Relaxed point defects in SiZnP2 (Pca21)

Each is one defect in a periodic cell, named by the atoms that it adds and removes. Nearby atoms may have rearranged, and its site needn't be the most stable one. Unless it was free, the lattice is the bulk crystal's, which may come from another functional.

One P vacancy (P31Si16Zn16, charge +3), relaxed in r2SCAN:
63
Lattice="6.4582 -7.591 0 -6.4582 -7.591 0 0 0 -12.3517" pbc="T T T"
P 2.67 -10.58 -10.069
P -0.561 -8.654 -10.12
P 2.6 -6.653 -10.141
P -3.891 -6.569 -10.111
P -0.595 -1.057 -10.113
P -0.525 -12.302 -10.002
P -3.723 -10.493 -10.005
Si -1.581 -10.463 -9.255
Si 1.563 -12.368 -9.207
Zn -4.851 -8.551 -9.209
Zn 1.61 -8.58 -9.219
Zn -1.846 -7.008 -9.163
Zn 4.861 -6.65 -9.218
Si 2.102 -4.813 -9.123
Si -1.951 -2.432 -9.106
P 1.602 -12.376 -6.981
P -1.615 -10.354 -7.014
P 1.558 -4.783 -7.019
P -1.634 -2.766 -6.965
P -4.751 -8.452 -6.892
P 1.711 -8.498 -6.893
P -1.519 -6.661 -6.907
P 4.917 -6.683 -6.888
Si 0.604 -14.217 -6.16
Zn 0.563 -10.436 -6.157
Si -2.61 -8.518 -6.163
Si 0.622 -6.674 -6.183
Zn -2.676 -4.742 -6.163
Zn 3.825 -4.702 -6.173
Zn 0.596 -2.785 -6.169
Si 3.831 -8.503 -6.123
P 0.635 -14.165 -3.9
P -2.598 -8.59 -3.898
P 3.858 -8.573 -3.875
P 0.628 -6.572 -3.916
P 0.536 -10.489 -3.813
P -2.698 -4.677 -3.815
P 3.758 -4.668 -3.828
P 0.526 -2.896 -3.818
Si 1.636 -12.324 -3.104
Si -1.585 -10.433 -3.106
Zn -4.824 -8.542 -3.088
Zn 1.632 -8.536 -3.107
Zn -1.591 -6.629 -3.087
Zn 4.882 -6.604 -3.101
Si 1.642 -4.729 -3.121
Si -1.604 -2.84 -3.116
P 1.612 -12.398 -0.851
P -1.603 -10.409 -0.851
P 1.525 -8.481 -0.751
P 1.65 -4.785 -0.845
P -1.641 -2.782 -0.849
P -4.94 -8.502 -0.718
P -1.73 -6.754 -0.703
P 4.768 -6.687 -0.746
Zn -0.599 -4.799 -0.445
Zn 2.625 -10.438 -0.082
Si 2.631 -6.649 -0.074
Si -0.63 -0.945 -0.05
Zn -0.562 -12.339 -0.015
Zn -3.78 -10.434 -0.029
Si -0.601 -8.577 -0.038
Si -3.877 -6.646 -0.029

One P vacancy (P31Si16Zn16, charge -3), loosely relaxed in r2SCAN:
63
Lattice="6.4582 -7.591 0 -6.4582 -7.591 0 0 0 -12.3517" pbc="T T T"
Zn -0.533 -12.337 -12.274
Zn -3.775 -10.443 -12.295
Si -0.594 -8.533 -12.349
Si 2.628 -6.639 -12.334
Zn -0.562 -4.743 -12.334
Si -0.587 -0.947 -12.338
P 2.777 -10.441 -10.087
P -0.59 -8.594 -10.073
P -3.809 -6.551 -10.136
P 2.646 -6.551 -10.058
P -0.56 -0.989 -10.065
P -0.505 -4.653 -9.963
P -0.385 -12.259 -9.916
P -3.693 -10.487 -9.933
Si 1.799 -12.279 -9.166
Si -1.548 -10.465 -9.22
Zn 1.636 -8.553 -9.237
Zn -4.794 -8.49 -9.193
Zn -1.623 -6.639 -9.209
Zn 4.899 -6.602 -9.206
Si 1.619 -4.721 -9.233
Si -1.617 -2.8 -9.228
P -1.494 -10.417 -6.968
P 1.615 -4.781 -6.986
P -1.815 -2.936 -6.998
P 1.695 -8.404 -6.884
P 5.067 -6.697 -6.856
P -1.647 -6.631 -6.858
Zn 2.154 -12.211 -6.814
P -4.773 -8.583 -6.838
Si -2.571 -8.583 -6.223
Si 3.894 -8.536 -6.232
Si 0.538 -6.621 -6.237
Zn 3.853 -4.775 -6.191
Zn 0.438 -2.895 -6.23
Si 0.826 -14.174 -6.142
Zn 0.737 -10.436 -6.136
P 0.637 -14.207 -3.857
P -2.575 -8.617 -3.924
P 3.88 -8.614 -3.938
P 0.628 -6.575 -3.945
P -2.748 -4.666 -3.948
P 0.523 -10.503 -3.765
P 3.771 -4.683 -3.798
P 0.509 -2.931 -3.837
Si 1.66 -12.353 -3.079
Si -1.578 -10.435 -3.061
Zn -4.805 -8.583 -3.09
Zn 1.646 -8.536 -3.128
Zn 4.888 -6.662 -3.076
Zn -1.619 -6.576 -3.147
Si 1.634 -4.747 -3.107
Si -1.63 -2.908 -3.124
P -1.574 -2.785 -0.858
P 1.64 -12.404 -0.822
P -1.589 -10.393 -0.797
P 1.542 -8.468 -0.752
P -1.675 -6.7 -0.764
P 1.64 -4.795 -0.832
P -4.907 -8.515 -0.73
P 4.772 -6.693 -0.705
Zn 2.692 -10.428 -0.05
Si -3.81 -6.668 -0.018

One P vacancy (P31Si16Zn16, charge +1), relaxed in r2SCAN:
63
Lattice="6.4582 -7.591 0 -6.4582 -7.591 0 0 0 -12.3517" pbc="T T T"
Zn -0.577 -12.34 -12.349
Zn 2.642 -10.458 -12.33
Zn -3.8 -10.412 -12.345
Si 2.592 -6.651 -12.348
Si -0.612 -0.932 -12.349
P -0.557 -8.688 -10.102
P -3.874 -6.539 -10.105
P 2.484 -6.494 -10.087
P -0.662 -1.012 -10.08
P -0.533 -12.288 -9.986
P -3.797 -10.457 -9.995
P 2.811 -10.543 -9.979
Si -1.648 -10.478 -9.258
Zn 1.695 -8.559 -9.252
Si 1.431 -4.629 -9.277
Si -1.459 -2.956 -9.272
Si 1.603 -12.299 -9.242
Zn -4.892 -8.501 -9.249
Zn -1.803 -6.967 -9.177
Zn 4.755 -6.625 -9.246
P 1.622 -12.376 -6.997
P -1.623 -10.376 -7.01
P 1.588 -4.78 -7.033
P -1.581 -2.807 -7.018
P -4.761 -8.472 -6.895
P 1.719 -8.501 -6.904
P -1.509 -6.672 -6.895
P 4.93 -6.694 -6.906
Si 0.614 -14.218 -6.182
Zn 0.569 -10.437 -6.168
Si -2.616 -8.531 -6.183
Si 3.868 -8.548 -6.2
Si 0.646 -6.644 -6.198
Zn -2.644 -4.719 -6.164
Zn 3.794 -4.738 -6.196
Zn 0.583 -2.844 -6.145
P 0.632 -14.155 -3.91
P -2.586 -8.59 -3.909
P 3.885 -8.599 -3.924
P 0.65 -6.573 -3.92
P 0.537 -10.485 -3.809
P -2.69 -4.682 -3.804
P 3.763 -4.676 -3.831
P 0.543 -2.889 -3.796
Si 1.64 -12.321 -3.098
Si -1.589 -10.439 -3.102
Zn -4.811 -8.52 -3.091
Zn 1.664 -8.539 -3.1
Zn -1.569 -6.631 -3.084
Zn 4.87 -6.626 -3.082
Si 1.648 -4.726 -3.109
Si -1.586 -2.845 -3.101
P 1.611 -12.386 -0.845
P -1.618 -10.399 -0.846
P 1.655 -4.787 -0.842
P -1.634 -2.764 -0.833
P -4.938 -8.478 -0.734
P 1.536 -8.498 -0.737
P -1.715 -6.742 -0.697
P 4.739 -6.695 -0.714
Zn -0.586 -4.771 -0.36
Si -0.596 -8.579 -0.021
Si -3.871 -6.635 -0.02

One P vacancy (P31Si16Zn16, charge -1), loosely relaxed in r2SCAN:
63
Lattice="6.4582 -7.591 0 -6.4582 -7.591 0 0 0 -12.3517" pbc="T T T"
Zn -0.555 -12.325 -12.308
Zn -3.785 -10.433 -12.342
Si -3.856 -6.588 -12.267
Zn -0.572 -4.736 -12.346
Si -0.611 -0.955 -12.348
P 2.75 -10.388 -10.089
P -0.634 -8.571 -10.1
P 2.64 -6.511 -10.095
P -0.598 -0.984 -10.072
P -0.432 -12.214 -9.956
P -3.758 -10.444 -9.973
P -3.912 -6.417 -9.981
P -0.535 -4.657 -9.981
Si -1.624 -10.446 -9.299
Zn 1.617 -8.481 -9.313
Zn -1.678 -6.623 -9.276
Si 1.591 -4.706 -9.274
Si -1.642 -2.805 -9.265
Zn -4.837 -8.455 -9.209
Zn 4.892 -6.58 -9.243
Si 1.662 -12.053 -9.009
P -1.548 -10.452 -7.045
P 1.613 -4.818 -7.019
P -1.793 -2.915 -7.003
P 1.738 -8.42 -6.949
P -1.651 -6.709 -6.91
P 5.134 -6.683 -6.885
P -4.773 -8.574 -6.847
Zn 0.704 -10.472 -6.348
Zn -3.325 -4.942 -6.339
Si -2.607 -8.633 -6.196
Si 3.93 -8.507 -6.21
Si 0.539 -6.631 -6.209
Zn 3.842 -4.822 -6.21
Zn 0.469 -2.923 -6.191
Si -5.549 -6.569 -6.046
P 0.566 -10.583 -3.901
P -2.581 -8.652 -3.915
P 3.87 -8.614 -3.934
P 0.613 -6.599 -3.929
P -2.764 -4.711 -3.906
P 0.633 -14.25 -3.794
P 3.755 -4.715 -3.83
P 0.519 -2.933 -3.818
Si -1.563 -10.485 -3.125
Zn 1.634 -8.586 -3.145
Zn 4.865 -6.663 -3.062
Zn -1.623 -6.636 -3.107
Si 1.63 -4.762 -3.102
Si -1.619 -2.886 -3.133
Si 1.634 -12.394 -3.042
Zn -4.793 -8.6 -3.018
P -1.586 -10.39 -0.856
P -1.612 -2.797 -0.868
P 1.624 -12.362 -0.804
P 1.511 -8.447 -0.77
P 1.625 -4.788 -0.843
P -4.911 -8.458 -0.659
P -1.728 -6.678 -0.722
P 4.772 -6.691 -0.71
Zn 2.659 -10.39 -0.055
Si -0.622 -8.522 -0.025
Si 2.626 -6.624 -0.014

One P vacancy (P31Si16Zn16, charge +2, atomic moments summing to 0.4 μB), loosely relaxed in r2SCAN:
63
Lattice="6.4582 -7.591 0 -6.4582 -7.591 0 0 0 -12.3517" pbc="T T T"
P -0.576 -8.667 -10.117
P 2.594 -6.6 -10.115
P -3.88 -6.545 -10.113
P -0.628 -1.03 -10.098
P -0.529 -12.288 -10.003
P -3.757 -10.466 -9.996
P 2.693 -10.533 -10.018
Si -1.615 -10.471 -9.254
Si 1.579 -12.331 -9.229
Zn 1.622 -8.552 -9.237
Zn -4.871 -8.52 -9.243
Zn -1.819 -6.965 -9.177
Zn 4.835 -6.631 -9.231
Si 1.776 -4.746 -9.219
Si -1.728 -2.72 -9.198
P 1.61 -12.378 -6.994
P -1.623 -10.365 -7.012
P 1.59 -4.778 -7.011
P -1.613 -2.79 -6.982
P -4.757 -8.458 -6.904
P 1.708 -8.5 -6.902
P -1.512 -6.666 -6.903
P 4.92 -6.691 -6.901
Si 0.609 -14.217 -6.171
Zn 0.565 -10.44 -6.165
Si -2.615 -8.521 -6.175
Si 3.843 -8.526 -6.163
Si 0.636 -6.654 -6.187
Zn -2.664 -4.736 -6.161
Zn 3.825 -4.72 -6.173
Zn 0.589 -2.813 -6.162
P 0.636 -14.16 -3.907
P -2.594 -8.59 -3.905
P 3.871 -8.583 -3.899
P 0.638 -6.569 -3.915
P 0.535 -10.489 -3.814
P -2.693 -4.68 -3.808
P 3.762 -4.677 -3.821
P 0.533 -2.895 -3.808
Si 1.639 -12.322 -3.101
Si -1.588 -10.435 -3.105
Zn -4.818 -8.532 -3.09
Zn 1.645 -8.537 -3.106
Zn -1.581 -6.63 -3.083
Zn 4.883 -6.618 -3.082
Si 1.645 -4.727 -3.106
Si -1.596 -2.841 -3.105
P 1.615 -12.393 -0.849
P -1.613 -10.404 -0.85
P 1.654 -4.789 -0.834
P -1.64 -2.778 -0.835
P -4.934 -8.493 -0.728
P 1.528 -8.492 -0.749
P -1.721 -6.747 -0.7
P 4.761 -6.696 -0.724
Zn -0.593 -4.787 -0.384
Zn -0.567 -12.338 -0.012
Zn -3.788 -10.424 0
Zn 2.629 -10.447 -0.025
Si -0.6 -8.579 -0.033
Si 2.617 -6.658 -0.036
Si -3.872 -6.643 -0.028
Si -0.615 -0.947 -0.025

One P vacancy (P31Si16Zn16, charge -2, atomic moments summing to 0.4 μB), loosely relaxed in r2SCAN:
63
Lattice="6.4582 -7.591 0 -6.4582 -7.591 0 0 0 -12.3517" pbc="T T T"
Zn -0.52 -12.33 -12.275
Zn -3.779 -10.438 -12.319
Si -3.814 -6.648 -12.341
Si 2.64 -6.635 -12.345
Zn -0.562 -4.744 -12.345
Si -0.593 -0.959 -12.345
P 2.777 -10.417 -10.087
P -0.594 -8.59 -10.086
P -3.828 -6.52 -10.093
P 2.648 -6.538 -10.071
P -0.563 -0.986 -10.068
P -3.697 -10.48 -9.953
P -0.504 -4.652 -9.979
P -0.369 -12.248 -9.908
Zn 1.635 -8.527 -9.257
Si -1.616 -2.801 -9.25
Si -1.558 -10.463 -9.246
Zn -4.797 -8.491 -9.205
Zn -1.622 -6.637 -9.247
Zn 4.902 -6.595 -9.221
Si 1.616 -4.716 -9.249
Si 1.803 -12.216 -9.122
P -1.508 -10.43 -6.991
P 1.599 -4.793 -6.999
P -1.839 -2.916 -7.004
P 1.697 -8.406 -6.903
P 5.084 -6.684 -6.866
P -1.695 -6.645 -6.888
P -4.782 -8.559 -6.845
Zn -3.944 -4.731 -6.735
Zn 0.726 -10.443 -6.162
Si -2.597 -8.601 -6.204
Si 3.894 -8.51 -6.205
Si 0.505 -6.613 -6.221
Zn 3.83 -4.791 -6.194
Zn 0.431 -2.897 -6.218
Si 0.837 -14.149 -6.082
P -2.774 -4.671 -3.973
P -2.581 -8.632 -3.913
P 3.864 -8.607 -3.921
P 0.606 -6.581 -3.934
P 0.627 -14.224 -3.816
P 0.533 -10.544 -3.793
P 3.757 -4.699 -3.81
P 0.505 -2.938 -3.834
Si 1.655 -12.376 -3.055
Si -1.585 -10.462 -3.077
Zn -4.807 -8.598 -3.069
Zn 1.627 -8.552 -3.131
Zn 4.868 -6.656 -3.056
Zn -1.643 -6.585 -3.14
Si 1.627 -4.754 -3.102
Si -1.636 -2.902 -3.135
P -1.59 -2.796 -0.867
P 1.651 -12.394 -0.81
P -1.583 -10.394 -0.812
P 1.541 -8.461 -0.756
P -1.687 -6.695 -0.755
P 1.64 -4.797 -0.833
P -4.907 -8.494 -0.711
P 4.788 -6.688 -0.696
Zn 2.688 -10.415 -0.05
Si -0.593 -8.53 -0.011

One Zn vacancy (P32Si16Zn15, charge -2), loosely relaxed in r2SCAN:
63
Lattice="6.4582 -7.591 0 -6.4582 -7.591 0 0 0 -12.3517" pbc="T T T"
P -0.646 -8.592 -10.095
P -3.867 -6.577 -10.092
P 2.574 -6.557 -10.103
P -0.516 -4.643 -10.125
P -0.649 -1.011 -10.097
P -0.533 -12.269 -9.992
P -3.758 -10.513 -10.001
P 2.717 -10.503 -9.995
Si 1.597 -12.329 -9.28
Si -1.641 -10.433 -9.274
Zn -4.876 -8.553 -9.287
Zn 1.591 -8.546 -9.287
Zn -1.61 -6.563 -9.308
Zn 4.793 -6.641 -9.282
Si 1.531 -4.734 -9.277
Si -1.602 -2.894 -9.281
P 1.612 -12.387 -7.016
P -1.625 -10.374 -7.01
P 1.61 -4.798 -7.014
P -1.62 -2.784 -7.017
P -4.752 -8.485 -6.908
P 1.704 -8.478 -6.908
P -1.518 -6.682 -6.918
P 4.932 -6.691 -6.907
Si 0.618 -14.235 -6.187
Zn 0.572 -10.437 -6.171
Si -2.605 -8.523 -6.177
Si 3.849 -8.541 -6.177
Si 0.616 -6.635 -6.173
Zn -2.651 -4.734 -6.164
Zn 3.793 -4.74 -6.166
Zn 0.568 -2.856 -6.165
P 0.64 -14.17 -3.912
P -2.579 -8.582 -3.9
P 3.866 -8.599 -3.908
P 0.635 -6.562 -3.906
P 0.534 -10.498 -3.805
P -2.694 -4.663 -3.806
P 3.747 -4.669 -3.808
P 0.527 -2.917 -3.813
Si 1.647 -12.332 -3.08
Si -1.595 -10.441 -3.084
Zn -4.816 -8.561 -3.073
Zn 1.638 -8.528 -3.072
Zn 4.865 -6.624 -3.074
Zn -1.577 -6.609 -2.998
Si 1.635 -4.737 -3.017
Si -1.586 -2.834 -3.027
P 1.631 -12.408 -0.831
P -1.63 -10.394 -0.837
P 1.435 -4.84 -0.8
P -1.505 -2.901 -0.803
P -4.944 -8.494 -0.72
P 1.524 -8.508 -0.717
P 4.74 -6.7 -0.721
P -1.645 -6.604 -0.651
Zn -0.57 -12.344 -0.019
Zn -3.864 -10.52 -0.043
Zn 2.74 -10.453 -0.038
Si -0.653 -8.51 -0.036
Si -3.797 -6.67 -0.032
Si 2.57 -6.607 -0.045
Si -0.649 -0.988 -0.035

One Zn vacancy (P32Si16Zn15, charge -1, atomic moments summing to 0.5 μB), loosely relaxed in r2SCAN:
63
Lattice="6.4582 -7.591 0 -6.4582 -7.591 0 0 0 -12.3517" pbc="T T T"
Zn -0.569 -12.348 -12.349
Zn -3.882 -10.464 -12.348
P -0.646 -8.6 -10.087
P -3.857 -6.571 -10.088
P 2.571 -6.559 -10.089
P -0.519 -4.642 -10.14
P -0.643 -1.002 -10.084
P -0.53 -12.27 -9.981
P -3.769 -10.507 -9.979
P 2.721 -10.499 -9.982
Si 1.603 -12.328 -9.272
Si -1.643 -10.439 -9.266
Zn -4.869 -8.539 -9.274
Zn 1.589 -8.547 -9.275
Zn -1.601 -6.564 -9.309
Zn 4.797 -6.635 -9.27
Si 1.525 -4.736 -9.271
Si -1.594 -2.89 -9.275
P 1.611 -12.385 -7.012
P -1.627 -10.381 -7.006
P 1.605 -4.795 -7.012
P -1.617 -2.786 -7.015
P -4.755 -8.479 -6.904
P 1.699 -8.482 -6.906
P -1.52 -6.684 -6.926
P 4.927 -6.692 -6.902
Si 0.613 -14.23 -6.188
Zn 0.569 -10.439 -6.172
Si -2.605 -8.525 -6.188
Si 3.847 -8.543 -6.184
Si 0.612 -6.638 -6.188
Zn -2.65 -4.737 -6.174
Zn 3.786 -4.744 -6.169
Zn 0.569 -2.848 -6.175
P 0.629 -14.162 -3.914
P -2.587 -8.588 -3.909
P 3.854 -8.6 -3.912
P 0.623 -6.579 -3.92
P 0.523 -10.506 -3.806
P -2.694 -4.668 -3.814
P 3.733 -4.678 -3.802
P 0.522 -2.894 -3.824
Si 1.647 -12.333 -3.084
Si -1.608 -10.445 -3.091
Zn -4.815 -8.542 -3.081
Zn 1.632 -8.54 -3.081
Zn 4.857 -6.632 -3.083
Si 1.598 -4.734 -3.078
Zn -1.584 -6.619 -3.026
Si -1.592 -2.834 -3.049
P 1.638 -12.396 -0.829
P -1.653 -10.424 -0.838
P 1.479 -4.798 -0.829
P -1.455 -2.9 -0.813
P 1.544 -8.542 -0.725
P -4.927 -8.449 -0.728
P -1.598 -6.652 -0.679
P 4.721 -6.683 -0.73
Zn 2.765 -10.482 -0.002
Si -0.642 -8.564 -0.019
Si -3.774 -6.635 -0.013
Si 2.538 -6.635 -0.015
Si -0.647 -0.965 -0.013

One Si vacancy (P32Si15Zn16, charge -4), loosely relaxed in r2SCAN:
63
Lattice="6.4582 -7.591 0 -6.4582 -7.591 0 0 0 -12.3517" pbc="T T T"
Zn -3.808 -10.435 -12.325
Si -0.6 -8.539 -12.337
Si 2.619 -6.659 -12.335
Zn -0.579 -4.751 -12.333
Si -0.597 -0.934 -12.33
Zn -0.565 -12.32 -12.201
Zn 2.675 -10.459 -12.206
Si -3.814 -6.685 -12.243
P -0.627 -8.614 -10.079
P 2.563 -6.589 -10.075
P -3.938 -6.394 -10.083
P -0.59 -0.944 -10.071
P -3.808 -10.454 -9.969
P -0.552 -4.647 -9.976
P -0.38 -12.213 -9.89
P 2.683 -10.671 -9.904
Si -1.643 -10.535 -9.351
Zn 1.663 -8.676 -9.318
Zn -4.794 -8.401 -9.311
Zn -1.743 -6.649 -9.348
Zn 4.849 -6.506 -9.309
Si 1.572 -4.722 -9.299
Si -1.709 -2.768 -9.338
P 1.587 -12.451 -7.195
P -1.623 -10.37 -7.056
P 1.607 -4.808 -7.028
P -1.63 -2.783 -7.041
P -4.764 -8.453 -6.901
P 1.7 -8.522 -6.906
P -1.529 -6.69 -6.926
P 4.959 -6.698 -6.895
Si 0.672 -14.136 -6.163
Zn 0.605 -10.581 -6.229
Si -2.616 -8.544 -6.218
Si 3.852 -8.536 -6.203
Si 0.613 -6.672 -6.221
Zn -2.777 -4.744 -6.225
Zn 3.817 -4.741 -6.217
Zn 0.565 -2.833 -6.224
P 0.621 -14.182 -3.879
P -2.595 -8.607 -3.926
P 3.868 -8.615 -3.911
P 0.646 -6.591 -3.928
P 0.526 -10.528 -3.823
P -2.71 -4.675 -3.822
P 3.755 -4.674 -3.824
P 0.524 -2.928 -3.83
Si -1.586 -10.437 -3.076
Zn -4.825 -8.555 -3.076
Zn 1.64 -8.575 -3.075
Zn -1.587 -6.632 -3.085
Zn 4.864 -6.639 -3.062
Si 1.638 -4.751 -3.09
Si -1.595 -2.864 -3.071
Si 1.634 -12.353 -3.03
P 1.64 -12.424 -0.798
P -1.599 -10.39 -0.825
P 1.626 -4.813 -0.834
P -1.612 -2.777 -0.821
P -4.925 -8.487 -0.735
P 1.544 -8.508 -0.719
P -1.691 -6.713 -0.739
P 4.762 -6.683 -0.713

One Si vacancy (P32Si15Zn16, charge -3, atomic moments summing to 0.5 μB), relaxed in r2SCAN:
63
Lattice="6.4582 -7.591 0 -6.4582 -7.591 0 0 0 -12.3517" pbc="T T T"
Zn -0.507 -12.312 -12.277
Zn -3.79 -10.435 -12.324
Si -0.598 -8.521 -12.335
Si -3.814 -6.695 -12.262
Si 2.624 -6.647 -12.341
Zn -0.569 -4.75 -12.326
Si -0.586 -0.948 -12.338
Zn 2.691 -10.442 -12.24
P -0.617 -8.588 -10.066
P 2.604 -6.578 -10.074
P -3.958 -6.419 -10.106
P -0.561 -0.998 -10.074
P -3.755 -10.478 -9.962
P -0.545 -4.654 -9.965
P -0.477 -12.283 -9.93
P 2.668 -10.61 -9.945
Si -1.6 -10.484 -9.283
Zn 1.682 -8.631 -9.311
Zn -4.757 -8.429 -9.313
Zn -1.765 -6.628 -9.328
Si 1.592 -4.73 -9.289
Si -1.725 -2.787 -9.338
Zn 4.862 -6.621 -9.245
P 1.521 -12.435 -7.192
P -1.617 -10.371 -7.013
P 1.597 -4.797 -7.025
P -1.649 -2.788 -7.048
P -4.77 -8.452 -6.905
P 1.686 -8.517 -6.909
P -1.551 -6.682 -6.926
P 4.944 -6.705 -6.87
Zn -2.809 -4.725 -6.251
Si 0.652 -14.145 -6.156
Zn 0.608 -10.558 -6.196
Si -2.629 -8.535 -6.209
Si 3.833 -8.542 -6.196
Si 0.599 -6.662 -6.227
Zn 3.801 -4.746 -6.205
Zn 0.551 -2.828 -6.23
P 0.62 -14.194 -3.876
P -2.596 -8.612 -3.921
P 3.864 -8.616 -3.909
P 0.636 -6.585 -3.938
P 0.53 -10.512 -3.807
P -2.717 -4.679 -3.839
P 3.755 -4.674 -3.815
P 0.521 -2.929 -3.84
Si 1.63 -12.353 -3.052
Si -1.582 -10.437 -3.071
Zn -4.826 -8.567 -3.078
Zn 1.636 -8.555 -3.073
Zn -1.593 -6.63 -3.089
Zn 4.865 -6.641 -3.061
Si 1.632 -4.75 -3.091
Si -1.597 -2.867 -3.081
P 1.673 -12.421 -0.819
P -1.589 -10.38 -0.813
P 1.633 -4.801 -0.833
P -1.597 -2.789 -0.832
P -4.917 -8.5 -0.741
P 1.546 -8.497 -0.718
P -1.691 -6.7 -0.74
P 4.776 -6.684 -0.701

One interstitial P atom (P33Si16Zn16, charge +1), loosely relaxed in r2SCAN:
65
Lattice="6.4582 -7.591 0 -6.4582 -7.591 0 0 0 -12.3517" pbc="T T T"
Zn 2.677 -10.432 -12.299
Zn -0.574 -4.667 -12.341
P -0.105 -0.482 -10.359
P 4.407 -8.787 -10.328
P -0.694 -8.607 -10.091
P -3.79 -6.573 -10.097
P 2.468 -6.596 -10.081
P -0.636 -12.304 -10.016
P -3.76 -10.537 -10
P -0.576 -4.612 -9.975
P 2.453 -10.682 -9.906
Si 1.44 -12.51 -9.222
Si -1.664 -10.446 -9.243
Zn 1.487 -8.598 -9.231
Zn -1.595 -6.604 -9.233
Zn 4.682 -6.547 -9.188
Si 1.536 -4.713 -9.214
Zn -4.629 -8.565 -9.148
Si -1.94 -3.037 -9.069
P 1.562 -12.457 -6.982
P -1.624 -10.405 -7.001
P 1.6 -4.825 -6.978
P 1.668 -8.512 -6.887
P 4.909 -6.752 -6.877
P -1.541 -6.709 -6.887
P -1.667 -2.846 -6.889
P -4.751 -8.522 -6.846
Zn 0.566 -10.481 -6.161
Si -2.596 -8.563 -6.16
Si 0.594 -6.669 -6.159
Zn 3.796 -4.763 -6.175
Zn 0.571 -2.89 -6.155
Si 0.59 -14.279 -6.141
Si 3.793 -8.575 -6.14
Zn -2.709 -4.808 -6.106
P 0.619 -14.189 -3.882
P -2.548 -8.595 -3.904
P 3.847 -8.612 -3.886
P 0.649 -6.59 -3.892
P 0.534 -10.522 -3.803
P -2.708 -4.691 -3.762
P 3.74 -4.664 -3.823
P 0.524 -2.917 -3.8
Zn -4.77 -8.56 -3.158
Si 1.631 -12.347 -3.059
Si -1.586 -10.448 -3.087
Zn 1.63 -8.568 -3.068
Zn -1.56 -6.626 -3.067
Zn 4.836 -6.621 -3.14
Si 1.631 -4.743 -3.074
Si -1.596 -2.851 -3.067
P 1.635 -12.391 -0.805
P -1.603 -10.355 -0.835
P -4.82 -8.468 -0.822
P 4.723 -6.594 -0.803
P 1.616 -4.792 -0.816
P -1.577 -2.698 -0.812
P 1.535 -8.498 -0.71
P -1.647 -6.648 -0.717
Si -0.5 -0.756 -0.2
Zn -0.573 -12.3 -0.031
Zn -3.787 -10.443 -0.012
Si -0.61 -8.518 -0.006
Si -3.787 -6.634 -0.022
Si 2.606 -6.648 -0.017

One interstitial P atom (P33Si16Zn16, charge +3), loosely relaxed in r2SCAN:
65
Lattice="6.4582 -7.591 0 -6.4582 -7.591 0 0 0 -12.3517" pbc="T T T"
Zn 2.641 -10.46 -12.343
Zn 4.582 -6.218 -10.298
P 2.376 -6.616 -10.197
P -0.449 -12.019 -10.103
P -0.641 -8.579 -10.116
P -3.842 -6.581 -10.129
P -0.818 -1.112 -10.087
P -3.781 -10.55 -10.021
P 2.656 -10.545 -9.979
P -0.55 -4.66 -10.031
Zn -1.628 -6.613 -9.261
Si 1.538 -4.754 -9.26
Si 1.608 -12.387 -9.231
Si -1.682 -10.359 -9.244
Zn -4.606 -8.569 -9.167
Zn 1.556 -8.617 -9.239
Si -1.75 -2.973 -9.165
P -0.236 -14.699 -8.735
P 1.615 -12.445 -6.981
P -1.591 -10.421 -7.014
P 1.629 -4.876 -7.029
P -1.593 -2.891 -6.956
P 1.707 -8.545 -6.91
P 5.03 -6.857 -6.88
P -1.507 -6.743 -6.916
P -4.713 -8.56 -6.814
Zn 0.594 -10.493 -6.164
Si 3.819 -8.676 -6.159
Si -2.55 -8.585 -6.158
Si 0.624 -6.706 -6.186
Zn 3.804 -4.764 -6.235
Zn 0.618 -2.94 -6.16
Si 0.714 -14.288 -6.052
Zn -2.641 -4.831 -6.144
P -2.567 -8.624 -3.909
P 3.887 -8.619 -3.896
P 0.647 -6.625 -3.932
P 3.781 -4.729 -3.861
P 0.678 -14.212 -3.82
P 0.543 -10.535 -3.824
P -2.681 -4.706 -3.798
P 0.548 -2.935 -3.821
Si 1.663 -12.337 -3.081
Si -1.582 -10.475 -3.13
Zn -4.782 -8.614 -3.078
Zn 1.648 -8.589 -3.129
Zn -1.557 -6.657 -3.102
Zn 4.901 -6.644 -3.092
Si 1.644 -4.78 -3.147
Si -1.572 -2.877 -3.097
P -1.668 -10.381 -0.881
P 1.579 -4.806 -0.903
P 1.626 -12.403 -0.838
P 1.479 -8.563 -0.783
P -1.712 -6.706 -0.756
P -1.634 -2.797 -0.829
P -4.935 -8.506 -0.715
P 4.683 -6.69 -0.681
Zn -0.577 -12.278 -0.125
Si -0.65 -8.555 -0.05
Si 2.458 -6.687 -0.106
Zn -0.604 -4.753 -0.05
Si -0.615 -0.935 -0.092
Zn -3.834 -10.48 -0.039
Si -3.842 -6.658 -0.045
